Relaxed structures: TiTaIn2

Films of TiTaIn2 with (110) faces were cut to different thicknesses. Each has the bulk's composition, and bare surfaces. The in-plane lattice was held at the bulk's, and all atoms relaxed.

TiTaIn2 (P4/mmm), relaxed in r2SCAN (VASP):
{"group": "P4/mmm", "cell": {"a": 2.942, "c": 8.851}, "sites": [["In", "2h", 0.5, 0.5, 0.247], ["Ta", "1b", 0, 0, 0.5], ["Ti", "1a", 0, 0, 0]]}

TiTaIn2 (P4/mmm), relaxed in PBEsol (GPAW):
{"group": "P4/mmm", "cell": {"a": 2.923, "c": 8.697}, "sites": [["In", "2h", 0.5, 0.5, 0.2464], ["Ta", "1b", 0, 0, 0.5], ["Ti", "1a", 0, 0, 0]]}

The (110) surface of TiTaIn2 (P4/mmm), 4.1 Å film, relaxed in r2SCAN (VASP):
8
Lattice="8.8499 0 0 0 4.1603 0 0 0 15.0688" pbc="T T F"
In 2.189 0 6.345
In 6.661 0 6.345
Ti 0 2.08 6.611
Ta 4.425 2.08 6.658
Ta 4.425 0 8.411
Ti 0 0 8.457
In 2.189 2.08 8.723
In 6.661 2.08 8.723

The (110) surface of TiTaIn2 (P4/mmm), 4.1 Å film, relaxed in PBEsol (GPAW):
8
Lattice="8.6969 0 0 0 4.1335 0 0 0 15.0688" pbc="T T F"
In 2.149 0 6.349
In 6.548 0 6.349
Ti 0 2.067 6.613
Ta 4.348 2.067 6.651
Ta 4.348 0 8.418
Ti 0 0 8.456
In 2.149 2.067 8.72
In 6.548 2.067 8.72

The (110) surface of TiTaIn2 (P4/mmm), 6.2 Å film, relaxed in r2SCAN (VASP):
12
Lattice="8.8499 0 0 0 4.1603 0 0 0 17.1376" pbc="T T F"
In 2.225 0 6.293
In 6.625 0 6.293
Ti 0 2.08 6.557
Ta 4.425 2.08 6.734
Ti 0 0 8.569
Ta 4.425 0 8.569
In 2.118 2.08 8.569
In 6.732 2.08 8.569
Ta 4.425 2.08 10.403
Ti 0 2.08 10.581
In 2.225 0 10.845
In 6.625 0 10.845

The (110) surface of TiTaIn2 (P4/mmm), 6.2 Å film, relaxed in PBEsol (GPAW):
12
Lattice="8.6969 0 0 0 4.1335 0 0 0 17.1376" pbc="T T F"
In 2.179 0 6.311
In 6.518 0 6.311
Ti 0 2.067 6.577
Ta 4.348 2.067 6.742
Ti 0 0 8.569
Ta 4.348 0 8.569
In 2.08 2.067 8.569
In 6.616 2.067 8.569
Ta 4.348 2.067 10.396
Ti 0 2.067 10.56
In 2.179 0 10.827
In 6.518 0 10.827

The (110) surface of TiTaIn2 (P4/mmm), 8.3 Å film, relaxed in r2SCAN (VASP):
16
Lattice="8.8499 0 0 0 4.1603 0 0 0 19.2064" pbc="T T F"
In 2.22 0 6.273
In 6.63 0 6.273
Ti 0 2.08 6.565
Ta 4.425 2.08 6.69
Ti 0 0 8.542
Ta 4.425 0 8.549
In 2.152 2.08 8.531
In 6.698 2.08 8.531
In 2.152 0 10.676
In 6.698 0 10.676
Ti 0 2.08 10.664
Ta 4.425 2.08 10.657
Ta 4.425 0 12.516
Ti 0 0 12.641
In 2.22 2.08 12.933
In 6.63 2.08 12.933

The (110) surface of TiTaIn2 (P4/mmm), 8.3 Å film, relaxed in PBEsol (GPAW):
16
Lattice="8.6969 0 0 0 4.1335 0 0 0 19.2064" pbc="T T F"
In 2.172 0 6.304
In 6.525 0 6.304
Ti 0 2.067 6.597
Ta 4.348 2.067 6.695
In 2.118 2.067 8.543
In 6.579 2.067 8.543
Ti 0 0 8.569
Ta 4.348 0 8.561
Ti 0 2.067 10.638
Ta 4.348 2.067 10.646
In 2.118 0 10.663
In 6.579 0 10.663
Ta 4.348 0 12.511
Ti 0 0 12.609
In 2.172 2.067 12.903
In 6.525 2.067 12.903
